Relaxed structures from a DFT study of W at the Σ7 (0001) twist grain boundary in hcp Ru

They can include metastable forms and reference structures, such as a clean host or a free molecule. Learned potentials proposed many of the starting structures, and made any amorphous part.

A periodic cell (Ru251W), relaxed in r2SCAN with the first 42 atoms held:
252
Lattice="12.3917 0 0 -6.1959 10.7316 0 0 0 25.8435" pbc="T T T"
Ru 8.261 0 1.094
Ru 2.065 3.577 1.094
Ru -4.131 7.154 1.094
Ru 5.596 0.525 1.155
Ru 2.943 1.006 1.155
Ru 0.365 1.547 1.186
Ru 10.049 2.046 1.155
Ru 7.354 2.487 1.186
Ru 4.674 3.119 1.186
Ru -0.6 4.102 1.155
Ru 9.139 4.584 1.155
Ru 6.561 5.124 1.186
Ru 3.853 5.623 1.155
Ru 1.158 6.065 1.186
Ru -1.523 6.697 1.186
Ru 5.596 7.679 1.155
Ru 2.943 8.161 1.155
Ru 0.365 8.702 1.186
Ru -2.343 9.2 1.155
Ru -5.039 9.642 1.186
Ru 4.674 10.274 1.186
Ru 4.131 0 24.749
Ru 6.796 0.525 24.688
Ru 9.449 1.006 24.688
Ru -0.365 1.547 24.658
Ru 2.343 2.046 24.688
Ru 5.038 2.487 24.658
Ru 7.718 3.119 24.658
Ru -2.065 3.577 24.749
Ru 0.6 4.102 24.688
Ru 3.253 4.584 24.688
Ru 5.831 5.124 24.658
Ru 8.539 5.623 24.688
Ru -1.158 6.065 24.658
Ru 1.522 6.697 24.658
Ru 4.131 7.154 24.749
Ru 6.796 7.679 24.688
Ru -2.943 8.161 24.688
Ru -0.365 8.702 24.658
Ru 2.343 9.2 24.688
Ru 5.038 9.642 24.658
Ru -4.674 10.274 24.658
Ru 4.126 0.001 3.298
Ru 1.481 0.495 3.254
Ru 11.216 1.04 3.254
Ru 8.559 1.527 3.256
Ru 5.876 2.044 3.255
Ru 3.231 2.552 3.256
Ru 0.587 3.076 3.255
Ru 10.321 3.577 3.299
Ru 7.678 4.072 3.255
Ru 5.02 4.617 3.255
Ru 2.364 5.104 3.256
Ru -0.32 5.622 3.26
Ru -2.965 6.128 3.256
Ru 6.782 6.653 3.255
Ru 4.125 7.154 3.298
Ru 1.481 7.65 3.254
Ru -1.176 8.195 3.254
Ru -3.832 8.681 3.256
Ru 5.876 9.198 3.254
Ru 3.231 9.706 3.255
Ru 0.586 10.23 3.256
Ru 8.253 0 5.363
Ru 5.597 0.51 5.381
Ru 2.945 1.023 5.379
Ru 0.294 1.532 5.389
Ru 10.02 2.044 5.378
Ru 7.363 2.549 5.391
Ru 4.708 3.071 5.393
Ru 2.056 3.578 5.366
Ru -0.599 4.086 5.38
Ru 9.14 4.6 5.382
Ru 6.489 5.11 5.392
Ru 3.828 5.623 5.379
Ru 1.168 6.127 5.39
Ru -1.488 6.648 5.392
Ru 8.251 7.155 5.362
Ru 5.596 7.663 5.379
Ru 2.945 8.178 5.379
Ru 0.293 8.687 5.394
Ru -2.371 9.203 5.378
Ru -5.027 9.703 5.388
Ru 4.708 10.226 5.389
Ru 1.465 0.504 7.527
Ru 11.199 1.028 7.525
Ru 8.54 1.53 7.54
Ru 5.878 2.045 7.532
Ru 3.226 2.556 7.546
Ru 0.585 3.067 7.529
Ru 10.304 3.579 7.546
Ru 7.66 4.083 7.533
Ru 5.004 4.605 7.532
Ru 2.35 5.103 7.533
Ru -0.316 5.622 7.54
Ru -2.974 6.125 7.531
Ru 6.769 6.645 7.538
Ru 1.461 7.665 7.523
Ru -1.19 8.187 7.521
Ru -3.849 8.686 7.538
Ru 5.879 9.199 7.526
Ru 3.229 9.71 7.54
Ru 0.577 10.221 7.543
Ru 4.116 0.001 7.558
Ru 4.115 7.154 7.557
Ru 2.046 3.584 9.633
Ru 8.243 7.155 9.617
Ru 2.05 10.73 9.622
Ru 5.588 0.502 9.668
Ru 2.939 1.025 9.666
Ru 0.295 1.532 9.663
Ru 10.001 2.05 9.656
Ru 7.348 2.537 9.666
Ru 4.693 3.082 9.669
Ru -0.602 4.072 9.659
Ru 9.139 4.603 9.67
Ru 6.49 5.113 9.669
Ru 3.805 5.626 9.664
Ru 1.157 6.118 9.659
Ru -1.502 6.661 9.667
Ru 5.583 7.659 9.662
Ru 2.942 8.179 9.664
Ru 0.297 8.685 9.672
Ru -2.388 9.206 9.66
Ru -5.042 9.689 9.66
Ru 4.693 10.239 9.663
Ru 1.497 0.452 11.731
Ru 11.206 1.087 11.729
Ru 5.808 2.031 11.74
Ru 7.688 4.037 11.739
Ru 5.012 4.665 11.736
Ru 1.49 7.623 11.742
Ru -1.177 8.26 11.736
Ru 5.807 9.187 11.734
Ru 4.109 0.018 11.827
Ru 8.509 1.526 11.771
Ru 3.234 2.565 11.768
Ru 0.603 3.038 11.766
Ru 10.29 3.568 11.823
Ru 2.305 5.104 11.794
W -0.436 5.604 11.783
Ru -2.989 6.139 11.775
Ru 6.757 6.643 11.758
Ru 4.125 7.157 11.827
Ru -3.878 8.69 11.768
Ru 3.239 9.726 11.766
Ru 0.59 10.207 11.765
Ru 8.277 0.002 14.02
Ru 2.089 3.572 14.024
Ru -4.114 7.159 14.019
Ru 10.894 0.463 14.109
Ru 1.179 1.09 14.107
Ru 3.877 1.531 14.078
Ru 6.586 2.031 14.106
Ru 9.157 2.569 14.08
Ru -0.586 3.06 14.074
Ru 4.698 4.037 14.113
Ru 7.379 4.664 14.113
Ru -2.321 5.102 14.085
Ru 0.433 5.61 14.108
Ru 2.975 6.15 14.089
Ru 5.618 6.629 14.083
Ru -1.493 7.609 14.106
Ru 1.182 8.25 14.117
Ru 3.876 8.686 14.072
Ru 6.582 9.184 14.104
Ru -3.233 9.719 14.076
Ru -0.585 10.205 14.08
Ru 4.148 0 16.221
Ru 6.804 0.502 16.178
Ru 9.451 1.025 16.179
Ru -0.295 1.537 16.173
Ru 2.389 2.049 16.182
Ru 5.045 2.538 16.18
Ru 7.699 3.083 16.18
Ru -2.046 3.578 16.222
Ru 0.608 4.073 16.188
Ru 3.255 4.601 16.183
Ru 5.901 5.112 16.18
Ru 8.584 5.629 16.184
Ru -1.15 6.117 16.182
Ru 1.509 6.668 16.192
Ru 4.153 7.158 16.225
Ru 6.805 7.658 16.18
Ru -2.939 8.179 16.176
Ru -0.296 8.688 16.177
Ru 2.391 9.208 16.182
Ru 5.044 9.694 16.178
Ru -4.692 10.237 16.174
Ru 8.275 0.001 18.288
Ru 10.928 0.506 18.314
Ru 1.19 1.026 18.315
Ru 3.848 1.531 18.304
Ru 6.511 2.043 18.315
Ru 9.163 2.554 18.304
Ru -0.579 3.067 18.308
Ru 2.08 3.575 18.29
Ru 4.731 4.082 18.316
Ru 7.387 4.605 18.316
Ru -2.348 5.108 18.306
Ru 0.316 5.621 18.315
Ru 2.97 6.132 18.307
Ru 5.62 6.645 18.306
Ru -4.116 7.155 18.288
Ru -1.465 7.659 18.317
Ru 1.192 8.185 18.318
Ru 3.849 8.687 18.306
Ru 6.511 9.199 18.315
Ru -3.229 9.708 18.302
Ru -0.578 10.222 18.305
Ru 4.139 -0.001 20.48
Ru 6.796 0.509 20.463
Ru 9.448 1.023 20.464
Ru -0.293 1.533 20.452
Ru 2.371 2.046 20.464
Ru 5.028 2.549 20.454
Ru 7.684 3.072 20.454
Ru -2.056 3.577 20.48
Ru 0.601 4.086 20.464
Ru 3.252 4.6 20.464
Ru 5.904 5.111 20.453
Ru 8.567 5.624 20.464
Ru -1.167 6.127 20.454
Ru 1.489 6.649 20.453
Ru 4.14 7.155 20.482
Ru 6.797 7.664 20.464
Ru -2.944 8.178 20.465
Ru -0.292 8.688 20.451
Ru 2.372 9.201 20.464
Ru 5.028 9.704 20.453
Ru -4.708 10.226 20.453
Ru 8.265 0 22.547
Ru 2.069 3.576 22.547
Ru -4.126 7.154 22.547
Ru 10.91 0.494 22.59
Ru 1.174 1.039 22.59
Ru 3.831 1.526 22.588
Ru 6.514 2.043 22.59
Ru 9.159 2.551 22.588
Ru -0.587 3.075 22.589
Ru 4.714 4.071 22.59
Ru 7.371 4.616 22.59
Ru -2.365 5.103 22.589
Ru 0.318 5.62 22.588
Ru 2.963 6.128 22.589
Ru 5.609 6.653 22.589
Ru -1.482 7.649 22.59
Ru 1.174 8.193 22.59
Ru 3.831 8.681 22.588
Ru 6.514 9.197 22.59
Ru -3.233 9.705 22.588
Ru -0.587 10.23 22.588

A periodic cell (Ru251W), relaxed in r2SCAN with the first 42 atoms held:
252
Lattice="12.3917 0 0 -6.1959 10.7316 0 0 0 25.8435" pbc="T T T"
Ru 8.261 0 1.094
Ru 2.065 3.577 1.094
Ru -4.131 7.154 1.094
Ru 5.596 0.525 1.155
Ru 2.943 1.006 1.155
Ru 0.365 1.547 1.186
Ru 10.049 2.046 1.155
Ru 7.354 2.487 1.186
Ru 4.674 3.119 1.186
Ru -0.6 4.102 1.155
Ru 9.139 4.584 1.155
Ru 6.561 5.124 1.186
Ru 3.853 5.623 1.155
Ru 1.158 6.065 1.186
Ru -1.523 6.697 1.186
Ru 5.596 7.679 1.155
Ru 2.943 8.161 1.155
Ru 0.365 8.702 1.186
Ru -2.343 9.2 1.155
Ru -5.039 9.642 1.186
Ru 4.674 10.274 1.186
Ru 4.131 0 24.749
Ru 6.796 0.525 24.688
Ru 9.449 1.006 24.688
Ru -0.365 1.547 24.658
Ru 2.343 2.046 24.688
Ru 5.038 2.487 24.658
Ru 7.718 3.119 24.658
Ru -2.065 3.577 24.749
Ru 0.6 4.102 24.688
Ru 3.253 4.584 24.688
Ru 5.831 5.124 24.658
Ru 8.539 5.623 24.688
Ru -1.158 6.065 24.658
Ru 1.522 6.697 24.658
Ru 4.131 7.154 24.749
Ru 6.796 7.679 24.688
Ru -2.943 8.161 24.688
Ru -0.365 8.702 24.658
Ru 2.343 9.2 24.688
Ru 5.038 9.642 24.658
Ru -4.674 10.274 24.658
Ru 4.129 -0.001 3.298
Ru 1.485 0.494 3.254
Ru 11.221 1.038 3.253
Ru 8.563 1.527 3.257
Ru 5.879 2.043 3.252
Ru 3.235 2.551 3.255
Ru 0.592 3.075 3.254
Ru 10.324 3.578 3.3
Ru 7.682 4.071 3.257
Ru 5.023 4.617 3.253
Ru 2.367 5.104 3.256
Ru -0.317 5.621 3.254
Ru -2.962 6.127 3.258
Ru 6.786 6.652 3.256
Ru 4.129 7.154 3.299
Ru 1.485 7.649 3.254
Ru -1.171 8.195 3.253
Ru -3.829 8.682 3.255
Ru 5.88 9.198 3.254
Ru 3.235 9.705 3.256
Ru 0.59 10.23 3.255
Ru 5.603 0.506 5.379
Ru 2.952 1.021 5.38
Ru 0.301 1.531 5.39
Ru 10.026 2.041 5.373
Ru 7.373 2.541 5.383
Ru 4.716 3.071 5.389
Ru 2.066 3.576 5.363
Ru -0.587 4.089 5.373
Ru 9.148 4.598 5.395
Ru 6.496 5.113 5.384
Ru 3.832 5.622 5.38
Ru 1.176 6.124 5.391
Ru -1.475 6.648 5.383
Ru 8.255 7.154 5.359
Ru 5.605 7.662 5.381
Ru 2.952 8.175 5.381
Ru 0.302 8.687 5.391
Ru -2.362 9.198 5.378
Ru -5.02 9.704 5.391
Ru 4.717 10.223 5.391
Ru 2.065 10.73 5.364
Ru 1.475 0.507 7.529
Ru 11.212 1.025 7.528
Ru 8.558 1.529 7.54
Ru 5.89 2.041 7.528
Ru 3.244 2.553 7.54
Ru 0.589 3.066 7.541
Ru -2.061 3.568 7.544
Ru 7.663 4.077 7.526
Ru 5.014 4.604 7.529
Ru 2.357 5.105 7.541
Ru -0.307 5.618 7.529
Ru -2.957 6.139 7.536
Ru 6.784 6.643 7.542
Ru 1.476 7.658 7.53
Ru -1.179 8.181 7.529
Ru -3.837 8.686 7.542
Ru 5.893 9.195 7.53
Ru 3.24 9.706 7.541
Ru 0.588 10.223 7.54
Ru 4.127 7.153 7.558
Ru -2.071 10.726 7.556
Ru 2.068 3.572 9.623
Ru 8.247 7.158 9.628
Ru 2.062 10.728 9.622
Ru 5.596 0.494 9.665
Ru 2.957 1.023 9.666
Ru 0.312 1.529 9.665
Ru 10.017 2.038 9.667
Ru 7.363 2.519 9.667
Ru 4.705 3.081 9.667
Ru -0.584 4.084 9.67
W 9.149 4.607 9.684
Ru 6.497 5.114 9.667
Ru 3.819 5.627 9.664
Ru 1.169 6.111 9.667
Ru -1.475 6.66 9.669
Ru 5.603 7.654 9.667
Ru 2.957 8.177 9.666
Ru 0.317 8.69 9.668
Ru -2.37 9.203 9.666
Ru -5.028 9.697 9.668
Ru 4.708 10.228 9.668
Ru 1.515 0.462 11.739
Ru 11.233 1.08 11.734
Ru 5.82 2.024 11.736
Ru 5.026 4.664 11.736
Ru -0.371 5.608 11.745
Ru 1.52 7.611 11.738
Ru -1.158 8.247 11.735
Ru 5.829 9.18 11.74
Ru 8.537 1.53 11.773
Ru 3.254 2.57 11.769
Ru 0.597 3.046 11.768
Ru -2.054 3.563 11.844
Ru 7.701 4.016 11.752
Ru 2.337 5.106 11.769
Ru -2.939 6.167 11.787
Ru 6.796 6.619 11.773
Ru 4.126 7.153 11.829
Ru -3.859 8.686 11.772
Ru 3.251 9.719 11.768
Ru 0.597 10.208 11.769
Ru -2.073 10.725 11.831
Ru 8.264 0.002 14.018
Ru 2.069 3.58 14.02
Ru -4.133 7.166 14.033
Ru 10.873 0.463 14.11
Ru 1.161 1.09 14.113
Ru 3.858 1.534 14.079
Ru 6.565 2.037 14.108
Ru 9.138 2.575 14.085
Ru -0.594 3.056 14.086
Ru 4.681 4.038 14.111
Ru 7.362 4.682 14.125
Ru -2.336 5.109 14.077
Ru 0.371 5.611 14.113
Ru 2.946 6.15 14.079
Ru 5.597 6.631 14.081
Ru -1.519 7.613 14.11
Ru 1.159 8.247 14.109
Ru 3.856 8.689 14.079
Ru 6.565 9.189 14.109
Ru -3.249 9.729 14.083
Ru -0.598 10.21 14.08
Ru 4.134 0.003 16.222
Ru 6.79 0.505 16.179
Ru 9.435 1.029 16.181
Ru -0.311 1.536 16.18
Ru 2.373 2.053 16.181
Ru 5.029 2.541 16.179
Ru 7.683 3.087 16.182
Ru -2.062 3.579 16.227
Ru 0.594 4.08 16.18
Ru 3.24 4.606 16.18
Ru 5.883 5.115 16.183
Ru 8.57 5.632 16.183
Ru -1.168 6.117 16.179
Ru 1.489 6.663 16.179
Ru 4.133 7.158 16.222
Ru 6.789 7.66 16.181
Ru -2.955 8.184 16.182
Ru -0.311 8.691 16.179
Ru 2.371 9.208 16.18
Ru 5.028 9.696 16.179
Ru -4.707 10.24 16.181
Ru 8.262 0.002 18.288
Ru 10.914 0.507 18.317
Ru 1.179 1.03 18.316
Ru 3.836 1.533 18.305
Ru 6.498 2.045 18.316
Ru 9.15 2.555 18.306
Ru -0.589 3.07 18.307
Ru 2.067 3.579 18.288
Ru 4.718 4.084 18.317
Ru 7.374 4.607 18.318
Ru -2.36 5.111 18.307
Ru 0.304 5.623 18.317
Ru 2.955 6.133 18.304
Ru 5.605 6.648 18.307
Ru -4.129 7.157 18.29
Ru -1.477 7.661 18.317
Ru 1.179 8.184 18.316
Ru 3.835 8.688 18.305
Ru 6.498 9.2 18.316
Ru -3.241 9.71 18.305
Ru -0.589 10.224 18.305
Ru 4.132 0.001 20.481
Ru 6.788 0.51 20.464
Ru 9.44 1.024 20.465
Ru -0.3 1.534 20.453
Ru 2.363 2.047 20.464
Ru 5.02 2.551 20.453
Ru 7.676 3.073 20.454
Ru -2.064 3.578 20.482
Ru 0.593 4.087 20.463
Ru 3.244 4.601 20.465
Ru 5.895 5.112 20.454
Ru 8.559 5.625 20.464
Ru -1.176 6.128 20.453
Ru 1.48 6.65 20.453
Ru 4.131 7.156 20.481
Ru 6.788 7.665 20.465
Ru -2.952 8.178 20.465
Ru -0.3 8.689 20.454
Ru 2.363 9.202 20.464
Ru 5.02 9.705 20.454
Ru -4.716 10.227 20.454
Ru 8.261 0 22.547
Ru 2.065 3.577 22.547
Ru -4.131 7.154 22.547
Ru 10.906 0.494 22.59
Ru 1.171 1.039 22.59
Ru 3.827 1.527 22.588
Ru 6.51 2.043 22.59
Ru 9.155 2.551 22.589
Ru -0.591 3.076 22.589
Ru 4.71 4.072 22.59
Ru 7.367 4.616 22.59
Ru -2.368 5.104 22.588
Ru 0.314 5.62 22.59
Ru 2.959 6.129 22.589
Ru 5.604 6.653 22.588
Ru -1.486 7.649 22.59
Ru 1.171 8.194 22.59
Ru 3.827 8.681 22.588
Ru 6.51 9.198 22.59
Ru -3.236 9.706 22.589
Ru -0.592 10.231 22.588

A periodic cell (Ru251W), relaxed in r2SCAN with the first 42 atoms held:
252
Lattice="12.3917 0 0 -6.1959 10.7316 0 0 0 25.8435" pbc="T T T"
Ru 8.261 0 1.094
Ru 2.065 3.577 1.094
Ru -4.131 7.154 1.094
Ru 5.596 0.525 1.155
Ru 2.943 1.006 1.155
Ru 0.365 1.547 1.186
Ru 10.049 2.046 1.155
Ru 7.354 2.487 1.186
Ru 4.674 3.119 1.186
Ru -0.6 4.102 1.155
Ru 9.139 4.584 1.155
Ru 6.561 5.124 1.186
Ru 3.853 5.623 1.155
Ru 1.158 6.065 1.186
Ru -1.523 6.697 1.186
Ru 5.596 7.679 1.155
Ru 2.943 8.161 1.155
Ru 0.365 8.702 1.186
Ru -2.343 9.2 1.155
Ru -5.039 9.642 1.186
Ru 4.674 10.274 1.186
Ru 4.131 0 24.749
Ru 6.796 0.525 24.688
Ru 9.449 1.006 24.688
Ru -0.365 1.547 24.658
Ru 2.343 2.046 24.688
Ru 5.038 2.487 24.658
Ru 7.718 3.119 24.658
Ru -2.065 3.577 24.749
Ru 0.6 4.102 24.688
Ru 3.253 4.584 24.688
Ru 5.831 5.124 24.658
Ru 8.539 5.623 24.688
Ru -1.158 6.065 24.658
Ru 1.522 6.697 24.658
Ru 4.131 7.154 24.749
Ru 6.796 7.679 24.688
Ru -2.943 8.161 24.688
Ru -0.365 8.702 24.658
Ru 2.343 9.2 24.688
Ru 5.038 9.642 24.658
Ru -4.674 10.274 24.658
Ru 4.129 0.005 3.299
Ru 1.485 0.497 3.255
Ru 11.219 1.043 3.255
Ru 8.563 1.531 3.256
Ru 5.88 2.047 3.254
Ru 3.234 2.555 3.256
Ru 0.59 3.08 3.26
Ru -2.067 3.581 3.298
Ru 7.68 4.075 3.254
Ru 5.023 4.62 3.254
Ru 2.366 5.109 3.256
Ru -0.315 5.625 3.254
Ru -2.961 6.133 3.255
Ru 6.785 6.657 3.255
Ru 4.129 7.158 3.298
Ru 1.484 7.652 3.254
Ru -1.172 8.198 3.254
Ru -3.83 8.685 3.256
Ru 5.88 9.201 3.254
Ru 3.234 9.71 3.256
Ru 0.59 10.234 3.255
Ru 8.259 0.007 5.363
Ru 5.604 0.515 5.38
Ru 2.951 1.03 5.381
Ru 0.302 1.54 5.391
Ru 10.03 2.053 5.381
Ru 7.371 2.556 5.391
Ru 4.717 3.079 5.389
Ru 2.063 3.585 5.366
Ru -0.591 4.094 5.381
Ru 9.146 4.607 5.377
Ru 6.495 5.117 5.39
Ru 3.833 5.631 5.379
Ru 1.175 6.132 5.393
Ru -1.481 6.658 5.388
Ru -4.132 7.161 5.362
Ru 5.603 7.67 5.378
Ru 2.952 8.184 5.379
Ru 0.301 8.696 5.392
Ru -2.364 9.208 5.379
Ru -5.02 9.709 5.39
Ru 4.714 10.232 5.389
Ru 1.482 0.516 7.523
Ru 11.204 1.04 7.52
Ru 8.557 1.544 7.543
Ru 5.892 2.055 7.528
Ru 3.241 2.56 7.533
Ru 10.317 3.581 7.546
Ru 7.669 4.095 7.527
Ru 5.014 4.616 7.529
Ru 2.356 5.123 7.535
Ru -0.302 5.636 7.523
Ru -2.957 6.143 7.537
Ru 6.783 6.658 7.538
Ru 1.476 7.67 7.531
Ru -1.181 8.198 7.526
Ru -3.837 8.695 7.539
Ru 5.89 9.211 7.528
Ru 3.239 9.72 7.54
Ru 0.588 10.234 7.542
Ru 4.125 0.013 7.559
Ru 0.587 3.08 7.553
Ru 4.128 7.166 7.556
Ru 8.261 0.014 9.623
Ru 2.063 3.591 9.632
Ru -4.132 7.165 9.619
Ru 5.603 0.516 9.664
Ru 2.956 1.044 9.671
Ru 0.31 1.541 9.661
Ru 10.027 2.064 9.673
Ru 7.367 2.554 9.66
Ru 4.709 3.094 9.664
Ru -0.601 4.103 9.662
Ru 9.153 4.617 9.659
Ru 6.503 5.127 9.662
Ru 3.825 5.641 9.664
Ru 1.166 6.13 9.669
Ru -1.491 6.68 9.656
Ru 5.603 7.674 9.664
Ru 2.959 8.193 9.662
Ru 0.312 8.703 9.666
Ru -2.373 9.22 9.664
Ru -5.028 9.706 9.666
Ru 4.706 10.253 9.665
Ru 1.534 0.47 11.741
Ru 5.85 2.044 11.729
Ru 7.706 4.059 11.726
Ru 5.039 4.683 11.736
Ru -0.373 5.648 11.735
Ru 1.522 7.636 11.733
Ru -1.161 8.269 11.735
Ru 5.823 9.204 11.738
Ru 4.134 0.011 11.829
Ru 11.229 1.106 11.751
Ru 8.525 1.55 11.768
Ru 3.268 2.581 11.783
W 0.612 3.089 11.805
Ru 10.307 3.596 11.833
Ru 2.337 5.135 11.771
Ru -2.942 6.168 11.764
Ru 6.789 6.647 11.761
Ru 4.141 7.175 11.825
Ru -3.856 8.691 11.765
Ru 3.248 9.736 11.766
Ru 0.597 10.222 11.765
Ru 2.096 3.561 14.038
Ru 8.265 7.142 14.016
Ru 2.07 10.72 14.017
Ru 10.871 0.439 14.12
Ru 1.159 1.073 14.112
Ru 3.854 1.519 14.088
Ru 6.554 2.013 14.112
Ru 9.142 2.556 14.08
Ru -0.622 3.02 14.078
Ru 4.677 4.018 14.105
Ru 7.361 4.647 14.11
Ru -2.343 5.095 14.075
Ru 0.375 5.58 14.102
Ru 2.952 6.133 14.086
Ru 5.598 6.613 14.077
Ru -1.517 7.592 14.103
Ru 1.161 8.222 14.11
Ru 3.856 8.676 14.077
Ru 6.564 9.171 14.108
Ru -3.25 9.713 14.076
Ru -0.599 10.188 14.076
Ru 6.789 0.486 16.18
Ru 9.435 1.013 16.182
Ru -0.309 1.515 16.191
Ru 2.371 2.032 16.187
Ru 5.028 2.526 16.182
Ru 7.683 3.068 16.177
Ru 10.328 3.566 16.232
Ru 0.593 4.064 16.182
Ru 3.243 4.593 16.188
Ru 5.887 5.098 16.178
Ru 8.569 5.616 16.178
Ru -1.165 6.099 16.175
Ru 1.489 6.644 16.177
Ru 4.136 7.143 16.221
Ru 6.791 7.641 16.178
Ru -2.954 8.166 16.175
Ru -0.311 8.673 16.178
Ru 2.371 9.192 16.178
Ru 5.029 9.677 16.181
Ru -4.706 10.221 16.182
Ru -2.061 10.716 16.223
Ru 10.914 0.492 18.321
Ru 1.18 1.014 18.319
Ru 3.837 1.519 18.306
Ru 6.5 2.032 18.316
Ru 9.149 2.542 18.306
Ru -0.589 3.056 18.307
Ru 2.067 3.566 18.29
Ru 4.721 4.071 18.317
Ru 7.375 4.594 18.315
Ru -2.359 5.098 18.304
Ru 0.304 5.609 18.316
Ru 2.957 6.121 18.304
Ru 5.608 6.634 18.304
Ru 8.264 7.144 18.286
Ru -1.476 7.647 18.313
Ru 1.18 8.17 18.314
Ru 3.835 8.674 18.305
Ru 6.5 9.185 18.317
Ru -3.24 9.696 18.304
Ru -0.589 10.21 18.305
Ru 2.067 10.72 18.288
Ru 6.789 0.502 20.464
Ru 9.44 1.016 20.464
Ru -0.3 1.525 20.454
Ru 2.364 2.039 20.463
Ru 5.021 2.542 20.454
Ru 7.677 3.065 20.453
Ru 10.328 3.57 20.482
Ru 0.593 4.079 20.463
Ru 3.245 4.593 20.465
Ru 5.897 5.104 20.454
Ru 8.56 5.616 20.463
Ru -1.176 6.12 20.452
Ru 1.481 6.642 20.452
Ru 4.133 7.147 20.481
Ru 6.789 7.656 20.463
Ru -2.951 8.169 20.464
Ru -0.3 8.68 20.452
Ru 2.363 9.193 20.464
Ru 5.021 9.696 20.454
Ru -4.714 10.218 20.454
Ru -2.063 10.724 20.481
Ru 2.066 3.573 22.546
Ru 8.262 7.15 22.546
Ru 2.066 10.727 22.547
Ru 10.906 0.49 22.591
Ru 1.171 1.035 22.59
Ru 3.827 1.523 22.588
Ru 6.511 2.039 22.59
Ru 9.155 2.547 22.589
Ru -0.591 3.072 22.587
Ru 4.711 4.068 22.59
Ru 7.367 4.612 22.59
Ru -2.368 5.1 22.588
Ru 0.315 5.616 22.59
Ru 2.96 6.124 22.589
Ru 5.605 6.649 22.588
Ru -1.485 7.645 22.59
Ru 1.171 8.19 22.59
Ru 3.827 8.677 22.588
Ru 6.511 9.193 22.59
Ru -3.236 9.701 22.589
Ru -0.591 10.226 22.588
